Relaxed structures from a DFT study of an adlayer of CN on Mo(110)

They can include metastable forms and reference structures, such as a clean host or a free molecule. Learned potentials proposed many of the starting structures, and made any amorphous part.

A slab (CMo64N), relaxed in rev-vdW-DF2 with the first 32 atoms held:
66
Lattice="10.9074 0 0 -3.6358 10.2836 0 0 0 22.5" pbc="T T F"
Mo 0 0 6
Mo 2.727 0 6
Mo 5.454 0 6
Mo 8.181 0 6
Mo -0.909 2.571 6
Mo 1.818 2.571 6
Mo 4.545 2.571 6
Mo 7.272 2.571 6
Mo -1.818 5.142 6
Mo 0.909 5.142 6
Mo 3.636 5.142 6
Mo 6.363 5.142 6
Mo -2.727 7.713 6
Mo 0 7.713 6
Mo 2.727 7.713 6
Mo 5.454 7.713 6
Mo 0.909 1.285 8.226
Mo 3.636 1.285 8.226
Mo 6.363 1.285 8.226
Mo 9.089 1.285 8.226
Mo 0 3.856 8.226
Mo 2.727 3.856 8.226
Mo 5.454 3.856 8.226
Mo 8.181 3.856 8.226
Mo -0.909 6.427 8.226
Mo 1.818 6.427 8.226
Mo 4.545 6.427 8.226
Mo 7.272 6.427 8.226
Mo -1.818 8.998 8.226
Mo 0.909 8.998 8.226
Mo 3.636 8.998 8.226
Mo 6.363 8.998 8.226
Mo 9.982 2.547 10.431
Mo 2.744 7.736 10.431
Mo 2.727 0.003 10.453
Mo 5.449 0.006 10.463
Mo 8.18 0.001 10.465
Mo 1.81 2.575 10.48
Mo 4.542 2.573 10.46
Mo 7.264 2.573 10.463
Mo -1.817 5.136 10.48
Mo 0.905 5.145 10.475
Mo 3.629 5.148 10.48
Mo 6.36 5.141 10.453
Mo -2.721 7.709 10.466
Mo 0.006 7.714 10.48
Mo 5.46 7.709 10.462
Mo -3.631 10.279 10.462
Mo 0.923 1.24 12.601
Mo 3.628 1.286 12.61
Mo 6.363 1.285 12.597
Mo 9.099 1.296 12.582
Mo -0.056 3.792 12.605
Mo 5.45 3.863 12.61
Mo 8.15 3.856 12.597
Mo 4.592 6.429 12.601
Mo 7.257 6.427 12.614
Mo 1.86 6.501 12.605
Mo -1.823 9.012 12.614
Mo 0.899 9.027 12.597
Mo 3.629 8.985 12.582
Mo 6.356 9.003 12.605
Mo 2.767 3.828 12.683
Mo -0.964 6.466 12.722
C 0.387 5.511 13.939
N 1.446 4.762 13.99

A slab (CMo64N), relaxed in rev-vdW-DF2 with the first 32 atoms held:
66
Lattice="10.9074 0 0 -3.6358 10.2836 0 0 0 22.5" pbc="T T F"
Mo 0 0 6
Mo 2.727 0 6
Mo 5.454 0 6
Mo 8.181 0 6
Mo -0.909 2.571 6
Mo 1.818 2.571 6
Mo 4.545 2.571 6
Mo 7.272 2.571 6
Mo -1.818 5.142 6
Mo 0.909 5.142 6
Mo 3.636 5.142 6
Mo 6.363 5.142 6
Mo -2.727 7.713 6
Mo 0 7.713 6
Mo 2.727 7.713 6
Mo 5.454 7.713 6
Mo 0.909 1.285 8.226
Mo 3.636 1.285 8.226
Mo 6.363 1.285 8.226
Mo 9.089 1.285 8.226
Mo 0 3.856 8.226
Mo 2.727 3.856 8.226
Mo 5.454 3.856 8.226
Mo 8.181 3.856 8.226
Mo -0.909 6.427 8.226
Mo 1.818 6.427 8.226
Mo 4.545 6.427 8.226
Mo 7.272 6.427 8.226
Mo -1.818 8.998 8.226
Mo 0.909 8.998 8.226
Mo 3.636 8.998 8.226
Mo 6.363 8.998 8.226
Mo -2.702 7.732 10.425
Mo 2.729 0.005 10.465
Mo 5.454 0 10.458
Mo 10.904 0.004 10.471
Mo 1.819 2.576 10.478
Mo 4.548 2.558 10.452
Mo 7.271 2.57 10.456
Mo 9.995 2.574 10.462
Mo 0.905 5.143 10.458
Mo 3.638 5.137 10.487
Mo 6.361 5.145 10.469
Mo 9.085 5.149 10.47
Mo 0.003 7.713 10.452
Mo 2.724 7.713 10.453
Mo 5.472 7.708 10.477
Mo 4.542 10.279 10.459
Mo 0.911 1.275 12.598
Mo 3.633 1.268 12.598
Mo 6.346 1.299 12.604
Mo 9.077 1.289 12.604
Mo 5.511 3.786 12.642
Mo 8.228 3.806 12.612
Mo 0 3.854 12.607
Mo 2.707 3.866 12.605
Mo -0.918 6.414 12.607
Mo 1.748 6.442 12.608
Mo 4.421 6.467 12.645
Mo -1.831 8.976 12.586
Mo 0.908 8.997 12.595
Mo 3.631 8.978 12.602
Mo 6.354 9.008 12.595
Mo 7.278 6.399 12.674
C 5.987 5.588 14.022
N 4.882 5.059 14.353

A slab (C2Mo64N2), relaxed in rev-vdW-DF2 with the first 32 atoms held:
68
Lattice="10.9074 0 0 -3.6358 10.2836 0 0 0 22.5" pbc="T T F"
Mo 0 0 6
Mo 2.727 0 6
Mo 5.454 0 6
Mo 8.181 0 6
Mo -0.909 2.571 6
Mo 1.818 2.571 6
Mo 4.545 2.571 6
Mo 7.272 2.571 6
Mo -1.818 5.142 6
Mo 0.909 5.142 6
Mo 3.636 5.142 6
Mo 6.363 5.142 6
Mo -2.727 7.713 6
Mo 0 7.713 6
Mo 2.727 7.713 6
Mo 5.454 7.713 6
Mo 0.909 1.285 8.226
Mo 3.636 1.285 8.226
Mo 6.363 1.285 8.226
Mo 9.089 1.285 8.226
Mo 0 3.856 8.226
Mo 2.727 3.856 8.226
Mo 5.454 3.856 8.226
Mo 8.181 3.856 8.226
Mo -0.909 6.427 8.226
Mo 1.818 6.427 8.226
Mo 4.545 6.427 8.226
Mo 7.272 6.427 8.226
Mo -1.818 8.998 8.226
Mo 0.909 8.998 8.226
Mo 3.636 8.998 8.226
Mo 6.363 8.998 8.226
Mo 2.724 0.002 10.443
Mo -0.908 2.57 10.404
Mo 6.36 5.144 10.443
Mo 2.728 7.712 10.404
Mo 8.176 0.003 10.479
Mo 10.902 0.005 10.479
Mo 1.811 2.575 10.479
Mo 4.547 2.569 10.461
Mo 7.275 2.572 10.479
Mo -1.817 5.139 10.48
Mo 0.905 5.145 10.48
Mo 3.63 5.147 10.479
Mo -2.724 7.711 10.46
Mo 0.003 7.713 10.48
Mo 5.447 7.716 10.479
Mo 1.818 10.28 10.479
Mo 0.972 1.243 12.607
Mo 3.617 1.29 12.617
Mo 9.142 1.375 12.6
Mo -0.066 3.778 12.601
Mo 5.443 3.873 12.617
Mo 8.132 3.891 12.598
Mo 4.606 6.382 12.607
Mo 7.254 6.431 12.617
Mo 1.87 6.516 12.601
Mo 3.569 8.919 12.6
Mo -1.827 9.014 12.617
Mo 0.86 9.032 12.598
Mo 6.306 1.326 12.721
Mo 2.759 3.834 12.681
Mo -0.966 6.468 12.721
Mo 6.395 8.975 12.679
C 7.653 0.373 13.928
C 0.38 5.516 13.929
N 1.439 4.767 13.973
N 5.075 9.908 13.972

A slab (C2Mo64N2), relaxed in rev-vdW-DF2 with the first 32 atoms held:
68
Lattice="10.9074 0 0 -3.6358 10.2836 0 0 0 22.5" pbc="T T F"
Mo 0 0 6
Mo 2.727 0 6
Mo 5.454 0 6
Mo 8.181 0 6
Mo -0.909 2.571 6
Mo 1.818 2.571 6
Mo 4.545 2.571 6
Mo 7.272 2.571 6
Mo -1.818 5.142 6
Mo 0.909 5.142 6
Mo 3.636 5.142 6
Mo 6.363 5.142 6
Mo -2.727 7.713 6
Mo 0 7.713 6
Mo 2.727 7.713 6
Mo 5.454 7.713 6
Mo 0.909 1.285 8.226
Mo 3.636 1.285 8.226
Mo 6.363 1.285 8.226
Mo 9.089 1.285 8.226
Mo 0 3.856 8.226
Mo 2.727 3.856 8.226
Mo 5.454 3.856 8.226
Mo 8.181 3.856 8.226
Mo -0.909 6.427 8.226
Mo 1.818 6.427 8.226
Mo 4.545 6.427 8.226
Mo 7.272 6.427 8.226
Mo -1.818 8.998 8.226
Mo 0.909 8.998 8.226
Mo 3.636 8.998 8.226
Mo 6.363 8.998 8.226
Mo 9.977 2.552 10.447
Mo -1.797 5.161 10.447
Mo 2.749 7.729 10.429
Mo 1.796 10.268 10.429
Mo -0.001 0.001 10.469
Mo 2.721 0.004 10.453
Mo 8.172 -0.001 10.483
Mo 1.813 2.575 10.47
Mo 4.548 2.57 10.481
Mo 7.272 2.572 10.47
Mo 0.908 5.141 10.47
Mo 3.632 5.143 10.481
Mo 6.367 5.138 10.47
Mo -2.726 7.711 10.469
Mo 0.008 7.714 10.483
Mo 5.46 7.709 10.453
Mo 0.941 1.246 12.619
Mo 6.321 1.21 12.601
Mo 3.584 1.285 12.613
Mo -0.007 3.804 12.595
Mo 8.188 3.909 12.595
Mo 4.596 6.427 12.613
Mo 1.86 6.503 12.601
Mo 7.239 6.467 12.619
Mo -1.815 9.007 12.619
Mo 0.899 9.034 12.58
Mo 3.646 8.962 12.58
Mo 6.36 8.989 12.619
Mo 9.156 1.268 12.711
Mo 2.766 3.825 12.698
Mo 5.414 3.888 12.698
Mo -0.975 6.444 12.711
C 7.791 2.184 13.946
C 0.389 5.529 13.946
N 6.731 2.928 14.009
N 1.45 4.784 14.009

A slab (C2Mo64N2), relaxed in rev-vdW-DF2 with the first 32 atoms held:
68
Lattice="10.9074 0 0 -3.6358 10.2836 0 0 0 22.5" pbc="T T F"
Mo 0 0 6
Mo 2.727 0 6
Mo 5.454 0 6
Mo 8.181 0 6
Mo -0.909 2.571 6
Mo 1.818 2.571 6
Mo 4.545 2.571 6
Mo 7.272 2.571 6
Mo -1.818 5.142 6
Mo 0.909 5.142 6
Mo 3.636 5.142 6
Mo 6.363 5.142 6
Mo -2.727 7.713 6
Mo 0 7.713 6
Mo 2.727 7.713 6
Mo 5.454 7.713 6
Mo 0.909 1.285 8.226
Mo 3.636 1.285 8.226
Mo 6.363 1.285 8.226
Mo 9.089 1.285 8.226
Mo 0 3.856 8.226
Mo 2.727 3.856 8.226
Mo 5.454 3.856 8.226
Mo 8.181 3.856 8.226
Mo -0.909 6.427 8.226
Mo 1.818 6.427 8.226
Mo 4.545 6.427 8.226
Mo 7.272 6.427 8.226
Mo -1.818 8.998 8.226
Mo 0.909 8.998 8.226
Mo 3.636 8.998 8.226
Mo 6.363 8.998 8.226
Mo 1.832 2.592 10.427
Mo -1.802 5.162 10.427
Mo 5.438 7.692 10.426
Mo 1.803 10.263 10.427
Mo 2.721 0.007 10.477
Mo 8.182 0.003 10.508
Mo 10.902 0.005 10.482
Mo 4.55 2.564 10.477
Mo 7.277 2.567 10.481
Mo 9.997 2.568 10.507
Mo 0.909 5.142 10.46
Mo 3.633 5.143 10.456
Mo 6.371 5.138 10.477
Mo 0.003 7.711 10.455
Mo 2.727 7.712 10.461
Mo 8.172 7.715 10.478
Mo 6.306 1.237 12.618
Mo 0.965 1.333 12.619
Mo 3.635 1.286 12.596
Mo 2.714 3.838 12.592
Mo 0.006 3.866 12.591
Mo 8.207 3.924 12.618
Mo -0.921 6.408 12.592
Mo 1.817 6.429 12.587
Mo 4.558 6.444 12.592
Mo 7.27 6.428 12.596
Mo 6.336 8.929 12.618
Mo 0.922 9.015 12.592
Mo 3.629 8.99 12.591
Mo 5.382 3.907 12.674
Mo -1.746 8.947 12.673
Mo 9.09 1.285 12.911
C 10.479 0.302 14.007
C 7.7 2.268 14.007
N 6.648 3.012 14.038
N -3.012 9.842 14.037

A slab (C2Mo64N2), relaxed in rev-vdW-DF2 with the first 32 atoms held:
68
Lattice="10.9074 0 0 -3.6358 10.2836 0 0 0 22.5" pbc="T T F"
Mo 0 0 6
Mo 2.727 0 6
Mo 5.454 0 6
Mo 8.181 0 6
Mo -0.909 2.571 6
Mo 1.818 2.571 6
Mo 4.545 2.571 6
Mo 7.272 2.571 6
Mo -1.818 5.142 6
Mo 0.909 5.142 6
Mo 3.636 5.142 6
Mo 6.363 5.142 6
Mo -2.727 7.713 6
Mo 0 7.713 6
Mo 2.727 7.713 6
Mo 5.454 7.713 6
Mo 0.909 1.285 8.226
Mo 3.636 1.285 8.226
Mo 6.363 1.285 8.226
Mo 9.089 1.285 8.226
Mo 0 3.856 8.226
Mo 2.727 3.856 8.226
Mo 5.454 3.856 8.226
Mo 8.181 3.856 8.226
Mo -0.909 6.427 8.226
Mo 1.818 6.427 8.226
Mo 4.545 6.427 8.226
Mo 7.272 6.427 8.226
Mo -1.818 8.998 8.226
Mo 0.909 8.998 8.226
Mo 3.636 8.998 8.226
Mo 6.363 8.998 8.226
Mo 7.293 2.592 10.445
Mo 0.932 5.159 10.43
Mo -0.021 7.697 10.431
Mo 4.517 10.266 10.449
Mo 2.724 -0.001 10.48
Mo 5.446 0.008 10.47
Mo 10.901 0.001 10.47
Mo 1.817 2.57 10.487
Mo 4.546 2.574 10.469
Mo 9.996 2.566 10.471
Mo -1.812 5.145 10.484
Mo 3.643 5.142 10.452
Mo 6.364 5.143 10.469
Mo 2.717 7.718 10.484
Mo 5.457 7.713 10.463
Mo 8.174 7.716 10.453
Mo 9.097 1.236 12.597
Mo 6.357 1.355 12.594
Mo 0.037 3.933 12.602
Mo 2.767 3.871 12.616
Mo 5.423 3.881 12.614
Mo 1.833 6.374 12.583
Mo 4.531 6.432 12.617
Mo 7.269 6.442 12.614
Mo -0.918 6.464 12.58
Mo 0.853 8.935 12.601
Mo -1.854 9 12.609
Mo 6.379 8.964 12.614
Mo 0.936 1.257 12.7
Mo 3.584 1.325 12.74
Mo 8.112 3.871 12.713
Mo 3.688 8.989 12.671
C 4.934 0.35 13.96
N -0.372 2.22 14.018
C 9.475 2.964 13.953
N 2.357 9.886 13.992

A slab (C3Mo64N3), relaxed in rev-vdW-DF2 with the first 32 atoms held:
70
Lattice="10.9074 0 0 -3.6358 10.2836 0 0 0 22.5" pbc="T T F"
Mo 0 0 6
Mo 2.727 0 6
Mo 5.454 0 6
Mo 8.181 0 6
Mo -0.909 2.571 6
Mo 1.818 2.571 6
Mo 4.545 2.571 6
Mo 7.272 2.571 6
Mo -1.818 5.142 6
Mo 0.909 5.142 6
Mo 3.636 5.142 6
Mo 6.363 5.142 6
Mo -2.727 7.713 6
Mo 0 7.713 6
Mo 2.727 7.713 6
Mo 5.454 7.713 6
Mo 0.909 1.285 8.226
Mo 3.636 1.285 8.226
Mo 6.363 1.285 8.226
Mo 9.089 1.285 8.226
Mo 0 3.856 8.226
Mo 2.727 3.856 8.226
Mo 5.454 3.856 8.226
Mo 8.181 3.856 8.226
Mo -0.909 6.427 8.226
Mo 1.818 6.427 8.226
Mo 4.545 6.427 8.226
Mo 7.272 6.427 8.226
Mo -1.818 8.998 8.226
Mo 0.909 8.998 8.226
Mo 3.636 8.998 8.226
Mo 6.363 8.998 8.226
Mo -0.894 2.589 10.433
Mo 4.553 2.565 10.411
Mo 0.904 5.145 10.444
Mo 2.715 7.692 10.433
Mo 8.175 7.717 10.403
Mo 2.721 0.003 10.476
Mo 8.175 0.004 10.47
Mo 10.901 0.003 10.501
Mo 1.826 2.57 10.475
Mo 7.271 2.577 10.5
Mo 3.639 5.135 10.475
Mo 6.358 5.146 10.476
Mo 9.08 5.153 10.476
Mo -0.014 7.718 10.476
Mo 5.449 7.718 10.501
Mo 1.812 10.282 10.5
Mo 9.113 1.347 12.633
Mo 3.678 1.373 12.617
Mo 5.386 3.787 12.618
Mo -0.014 3.87 12.597
Mo 2.675 3.893 12.597
Mo -0.849 6.385 12.609
Mo 1.8 6.436 12.597
Mo 7.316 6.509 12.608
Mo -1.88 8.93 12.608
Mo 3.586 8.956 12.633
Mo 6.346 1.297 12.712
Mo 0.891 1.351 12.712
Mo 8.215 3.862 12.668
Mo 4.476 6.423 12.712
Mo 0.915 8.964 12.668
Mo 6.367 8.996 12.666
C 2.201 0.373 13.955
C 7.665 0.365 14.01
N 6.897 4.777 13.996
C 5.835 5.513 13.955
N -0.387 9.901 13.996
N 5.077 9.907 14.065

A slab (C3Mo64N3), relaxed in rev-vdW-DF2 with the first 32 atoms held:
70
Lattice="10.9074 0 0 -3.6358 10.2836 0 0 0 22.5" pbc="T T F"
Mo 0 0 6
Mo 2.727 0 6
Mo 5.454 0 6
Mo 8.181 0 6
Mo -0.909 2.571 6
Mo 1.818 2.571 6
Mo 4.545 2.571 6
Mo 7.272 2.571 6
Mo -1.818 5.142 6
Mo 0.909 5.142 6
Mo 3.636 5.142 6
Mo 6.363 5.142 6
Mo -2.727 7.713 6
Mo 0 7.713 6
Mo 2.727 7.713 6
Mo 5.454 7.713 6
Mo 0.909 1.285 8.226
Mo 3.636 1.285 8.226
Mo 6.363 1.285 8.226
Mo 9.089 1.285 8.226
Mo 0 3.856 8.226
Mo 2.727 3.856 8.226
Mo 5.454 3.856 8.226
Mo 8.181 3.856 8.226
Mo -0.909 6.427 8.226
Mo 1.818 6.427 8.226
Mo 4.545 6.427 8.226
Mo 7.272 6.427 8.226
Mo -1.818 8.998 8.226
Mo 0.909 8.998 8.226
Mo 3.636 8.998 8.226
Mo 6.363 8.998 8.226
Mo -0.902 2.566 10.41
Mo 4.558 2.591 10.438
Mo 6.363 5.146 10.444
Mo 2.721 7.717 10.405
Mo 8.167 7.694 10.426
Mo 2.722 0.001 10.468
Mo 5.448 0.001 10.499
Mo 8.178 0.001 10.476
Mo 1.82 2.572 10.501
Mo 7.282 2.571 10.475
Mo -1.809 5.136 10.475
Mo 0.91 5.144 10.476
Mo 3.632 5.153 10.476
Mo -0.003 7.714 10.501
Mo 5.443 7.718 10.477
Mo 7.268 10.28 10.501
Mo 3.666 1.337 12.634
Mo 9.136 1.369 12.615
Mo -0.058 3.784 12.61
Mo 5.458 3.864 12.601
Mo 8.114 3.888 12.603
Mo 4.591 6.378 12.602
Mo 7.275 6.429 12.593
Mo 1.875 6.503 12.611
Mo 3.576 8.928 12.608
Mo -1.861 8.952 12.63
Mo 0.895 1.31 12.709
Mo 6.351 1.342 12.711
Mo 2.782 3.856 12.709
Mo -0.953 6.415 12.674
Mo 0.914 9.01 12.669
Mo 6.375 8.955 12.67
C 2.207 0.363 14.005
C 7.663 0.368 13.957
C 1.429 4.782 13.951
N 0.369 5.519 14.003
N 5.075 9.896 13.995
N -0.382 9.905 14.075

A slab (C3Mo64N3), relaxed in rev-vdW-DF2 with the first 32 atoms held:
70
Lattice="10.9074 0 0 -3.6358 10.2836 0 0 0 22.5" pbc="T T F"
Mo 0 0 6
Mo 2.727 0 6
Mo 5.454 0 6
Mo 8.181 0 6
Mo -0.909 2.571 6
Mo 1.818 2.571 6
Mo 4.545 2.571 6
Mo 7.272 2.571 6
Mo -1.818 5.142 6
Mo 0.909 5.142 6
Mo 3.636 5.142 6
Mo 6.363 5.142 6
Mo -2.727 7.713 6
Mo 0 7.713 6
Mo 2.727 7.713 6
Mo 5.454 7.713 6
Mo 0.909 1.285 8.226
Mo 3.636 1.285 8.226
Mo 6.363 1.285 8.226
Mo 9.089 1.285 8.226
Mo 0 3.856 8.226
Mo 2.727 3.856 8.226
Mo 5.454 3.856 8.226
Mo 8.181 3.856 8.226
Mo -0.909 6.427 8.226
Mo 1.818 6.427 8.226
Mo 4.545 6.427 8.226
Mo 7.272 6.427 8.226
Mo -1.818 8.998 8.226
Mo 0.909 8.998 8.226
Mo 3.636 8.998 8.226
Mo 6.363 8.998 8.226
Mo 8.174 0.005 10.407
Mo 0.916 5.137 10.405
Mo 6.379 5.16 10.432
Mo 8.179 7.714 10.443
Mo -0.921 10.262 10.432
Mo 5.45 0 10.502
Mo 10.896 0.006 10.476
Mo -0.911 2.575 10.476
Mo 1.819 2.571 10.5
Mo 4.546 2.57 10.466
Mo 7.271 2.575 10.502
Mo -1.809 5.142 10.477
Mo 3.636 5.141 10.5
Mo 0.003 7.704 10.477
Mo 2.722 7.713 10.476
Mo 5.444 7.722 10.476
Mo 3.599 1.238 12.629
Mo 9.037 1.21 12.609
Mo 0.049 3.937 12.613
Mo 5.486 3.907 12.629
Mo 1.758 6.354 12.613
Mo 7.256 6.441 12.597
Mo -0.956 6.461 12.594
Mo -1.836 9.009 12.597
Mo 6.429 8.952 12.611
Mo 3.689 9.073 12.609
Mo 0.905 1.248 12.672
Mo 6.388 1.267 12.707
Mo 2.736 3.85 12.673
Mo 8.154 3.918 12.71
Mo 4.579 6.443 12.672
Mo 0.843 9.003 12.71
C 9.477 2.947 13.949
C 2.199 8.079 13.949
N -0.382 2.192 14.005
C 5.064 2.204 13.999
N 3.26 7.342 14.005
N 4.016 2.945 14.083

A slab (C3Mo64N3), relaxed in rev-vdW-DF2 with the first 32 atoms held:
70
Lattice="10.9074 0 0 -3.6358 10.2836 0 0 0 22.5" pbc="T T F"
Mo 0 0 6
Mo 2.727 0 6
Mo 5.454 0 6
Mo 8.181 0 6
Mo -0.909 2.571 6
Mo 1.818 2.571 6
Mo 4.545 2.571 6
Mo 7.272 2.571 6
Mo -1.818 5.142 6
Mo 0.909 5.142 6
Mo 3.636 5.142 6
Mo 6.363 5.142 6
Mo -2.727 7.713 6
Mo 0 7.713 6
Mo 2.727 7.713 6
Mo 5.454 7.713 6
Mo 0.909 1.285 8.226
Mo 3.636 1.285 8.226
Mo 6.363 1.285 8.226
Mo 9.089 1.285 8.226
Mo 0 3.856 8.226
Mo 2.727 3.856 8.226
Mo 5.454 3.856 8.226
Mo 8.181 3.856 8.226
Mo -0.909 6.427 8.226
Mo 1.818 6.427 8.226
Mo 4.545 6.427 8.226
Mo 7.272 6.427 8.226
Mo -1.818 8.998 8.226
Mo 0.909 8.998 8.226
Mo 3.636 8.998 8.226
Mo 6.363 8.998 8.226
Mo 7.271 2.604 10.446
Mo 9.984 2.551 10.429
Mo -2.709 7.732 10.44
Mo -0.003 7.686 10.446
Mo 0.002 0.002 10.452
Mo 5.459 0 10.469
Mo 8.181 0.008 10.471
Mo 4.531 2.548 10.452
Mo 1.809 2.577 10.481
Mo 0.907 5.143 10.469
Mo 3.628 5.143 10.49
Mo 6.353 5.144 10.472
Mo 9.084 5.139 10.513
Mo 2.745 7.731 10.457
Mo 5.457 7.715 10.486
Mo -0.905 10.281 10.473
Mo 0.917 1.238 12.612
Mo 6.431 1.296 12.595
Mo 9.11 1.275 12.587
Mo -0.052 3.804 12.614
Mo 5.388 3.864 12.612
Mo 1.86 6.445 12.618
Mo 7.31 6.489 12.625
Mo -1.872 9.019 12.596
Mo 0.863 8.974 12.593
Mo 6.36 9.026 12.611
Mo 3.605 1.324 12.684
Mo 2.738 3.82 12.686
Mo 8.175 3.801 12.665
Mo -0.903 6.51 12.703
Mo 4.539 6.474 12.737
Mo 3.666 8.963 12.731
N 4.906 0.39 14.017
N 1.417 4.745 14.044
N 6.922 4.762 14.04
C 0.371 5.503 13.977
C 5.873 5.516 14.005
C 2.326 9.921 13.974

A slab (C4Mo64N4), relaxed in rev-vdW-DF2 with the first 32 atoms held:
72
Lattice="10.9074 0 0 -3.6358 10.2836 0 0 0 22.5" pbc="T T F"
Mo 0 0 6
Mo 2.727 0 6
Mo 5.454 0 6
Mo 8.181 0 6
Mo -0.909 2.571 6
Mo 1.818 2.571 6
Mo 4.545 2.571 6
Mo 7.272 2.571 6
Mo -1.818 5.142 6
Mo 0.909 5.142 6
Mo 3.636 5.142 6
Mo 6.363 5.142 6
Mo -2.727 7.713 6
Mo 0 7.713 6
Mo 2.727 7.713 6
Mo 5.454 7.713 6
Mo 0.909 1.285 8.226
Mo 3.636 1.285 8.226
Mo 6.363 1.285 8.226
Mo 9.089 1.285 8.226
Mo 0 3.856 8.226
Mo 2.727 3.856 8.226
Mo 5.454 3.856 8.226
Mo 8.181 3.856 8.226
Mo -0.909 6.427 8.226
Mo 1.818 6.427 8.226
Mo 4.545 6.427 8.226
Mo 7.272 6.427 8.226
Mo -1.818 8.998 8.226
Mo 0.909 8.998 8.226
Mo 3.636 8.998 8.226
Mo 6.363 8.998 8.226
Mo -0.909 2.57 10.408
Mo 4.546 2.57 10.409
Mo -2.726 7.712 10.407
Mo 2.728 7.712 10.408
Mo 2.721 0.004 10.473
Mo 5.447 0.002 10.495
Mo 8.175 0.005 10.473
Mo 10.902 0.002 10.494
Mo 1.815 2.575 10.495
Mo 7.267 2.577 10.494
Mo 0.904 5.145 10.473
Mo 3.63 5.144 10.494
Mo 6.357 5.146 10.473
Mo 9.084 5.143 10.494
Mo -0.004 7.718 10.495
Mo 5.45 7.718 10.494
Mo 3.666 1.362 12.623
Mo 9.119 1.361 12.621
Mo -0.061 3.803 12.622
Mo 5.392 3.803 12.623
Mo 1.847 6.502 12.622
Mo 7.302 6.503 12.621
Mo -1.878 8.945 12.622
Mo 3.574 8.944 12.622
Mo 0.884 1.303 12.705
Mo 6.338 1.303 12.706
Mo 2.729 3.856 12.661
Mo 8.181 3.855 12.66
Mo -0.934 6.445 12.705
Mo 4.52 6.445 12.706
Mo 0.91 8.997 12.66
Mo 6.364 8.998 12.659
C 2.2 0.372 13.987
C 7.656 0.371 13.986
N 1.435 4.771 14.028
N 6.888 4.772 14.028
C 0.383 5.513 13.986
C 5.837 5.515 13.986
N -0.385 9.912 14.027
N 5.071 9.912 14.028

A slab (C4Mo64N4), relaxed in rev-vdW-DF2 with the first 32 atoms held:
72
Lattice="10.9074 0 0 -3.6358 10.2836 0 0 0 22.5" pbc="T T F"
Mo 0 0 6
Mo 2.727 0 6
Mo 5.454 0 6
Mo 8.181 0 6
Mo -0.909 2.571 6
Mo 1.818 2.571 6
Mo 4.545 2.571 6
Mo 7.272 2.571 6
Mo -1.818 5.142 6
Mo 0.909 5.142 6
Mo 3.636 5.142 6
Mo 6.363 5.142 6
Mo -2.727 7.713 6
Mo 0 7.713 6
Mo 2.727 7.713 6
Mo 5.454 7.713 6
Mo 0.909 1.285 8.226
Mo 3.636 1.285 8.226
Mo 6.363 1.285 8.226
Mo 9.089 1.285 8.226
Mo 0 3.856 8.226
Mo 2.727 3.856 8.226
Mo 5.454 3.856 8.226
Mo 8.181 3.856 8.226
Mo -0.909 6.427 8.226
Mo 1.818 6.427 8.226
Mo 4.545 6.427 8.226
Mo 7.272 6.427 8.226
Mo -1.818 8.998 8.226
Mo 0.909 8.998 8.226
Mo 3.636 8.998 8.226
Mo 6.363 8.998 8.226
Mo -0.908 2.569 10.409
Mo 4.544 2.571 10.414
Mo -2.727 7.713 10.401
Mo 2.729 7.713 10.409
Mo 2.722 0.001 10.472
Mo 5.448 -0.001 10.495
Mo 8.178 0.002 10.473
Mo 10.902 -0.001 10.496
Mo 1.815 2.571 10.495
Mo 7.27 2.576 10.495
Mo -1.819 5.145 10.496
Mo 0.908 5.143 10.471
Mo 3.635 5.144 10.494
Mo 6.36 5.146 10.472
Mo -0.003 7.713 10.496
Mo 5.453 7.718 10.496
Mo 3.673 1.354 12.625
Mo 9.125 1.36 12.624
Mo -0.049 3.794 12.618
Mo 5.401 3.799 12.625
Mo 1.859 6.494 12.618
Mo 7.309 6.5 12.618
Mo -1.873 8.939 12.618
Mo 3.577 8.94 12.624
Mo 0.89 1.313 12.703
Mo 6.35 1.294 12.703
Mo 2.745 3.844 12.698
Mo 8.169 3.849 12.662
Mo -0.909 6.427 12.668
Mo 4.512 6.436 12.703
Mo 0.911 9.011 12.662
Mo 6.373 8.991 12.66
C 2.2 0.365 13.982
C 7.663 0.366 13.988
C 1.423 4.779 13.976
N 6.895 4.776 14.038
N 0.374 5.521 14.046
C 5.843 5.518 13.982
N -0.386 9.905 14.039
N 5.078 9.906 14.026

A slab (C4Mo64N4), relaxed in rev-vdW-DF2 with the first 32 atoms held:
72
Lattice="10.9074 0 0 -3.6358 10.2836 0 0 0 22.5" pbc="T T F"
Mo 0 0 6
Mo 2.727 0 6
Mo 5.454 0 6
Mo 8.181 0 6
Mo -0.909 2.571 6
Mo 1.818 2.571 6
Mo 4.545 2.571 6
Mo 7.272 2.571 6
Mo -1.818 5.142 6
Mo 0.909 5.142 6
Mo 3.636 5.142 6
Mo 6.363 5.142 6
Mo -2.727 7.713 6
Mo 0 7.713 6
Mo 2.727 7.713 6
Mo 5.454 7.713 6
Mo 0.909 1.285 8.226
Mo 3.636 1.285 8.226
Mo 6.363 1.285 8.226
Mo 9.089 1.285 8.226
Mo 0 3.856 8.226
Mo 2.727 3.856 8.226
Mo 5.454 3.856 8.226
Mo 8.181 3.856 8.226
Mo -0.909 6.427 8.226
Mo 1.818 6.427 8.226
Mo 4.545 6.427 8.226
Mo 7.272 6.427 8.226
Mo -1.818 8.998 8.226
Mo 0.909 8.998 8.226
Mo 3.636 8.998 8.226
Mo 6.363 8.998 8.226
Mo 1.818 2.571 10.402
Mo 7.271 2.571 10.414
Mo 0 7.713 10.402
Mo 5.454 7.713 10.415
Mo 0 0.002 10.472
Mo 2.726 0 10.496
Mo 8.181 0 10.494
Mo -0.907 2.576 10.495
Mo 4.543 2.566 10.495
Mo -1.817 5.144 10.472
Mo 0.91 5.142 10.497
Mo 3.636 5.14 10.472
Mo 6.362 5.142 10.494
Mo -2.725 7.718 10.495
Mo 2.725 7.708 10.495
Mo 1.817 10.281 10.472
Mo 6.409 1.347 12.624
Mo 0.951 1.356 12.619
Mo 2.685 3.785 12.619
Mo 8.134 3.793 12.624
Mo -0.867 6.498 12.618
Mo 4.591 6.491 12.624
Mo 0.867 8.929 12.618
Mo 6.316 8.936 12.624
Mo 3.637 1.3 12.665
Mo 9.066 1.288 12.701
Mo -0.001 3.842 12.665
Mo 5.476 3.854 12.7
Mo 1.819 6.442 12.664
Mo 7.248 6.429 12.7
Mo -1.819 8.984 12.664
Mo 3.66 8.996 12.701
N 4.916 0.372 14.035
C 10.395 0.369 13.982
N -1.281 4.77 14.036
C 4.149 4.772 13.982
N 3.098 5.514 14.036
C 8.576 5.511 13.982
N -3.097 9.912 14.035
C 2.331 9.915 13.982
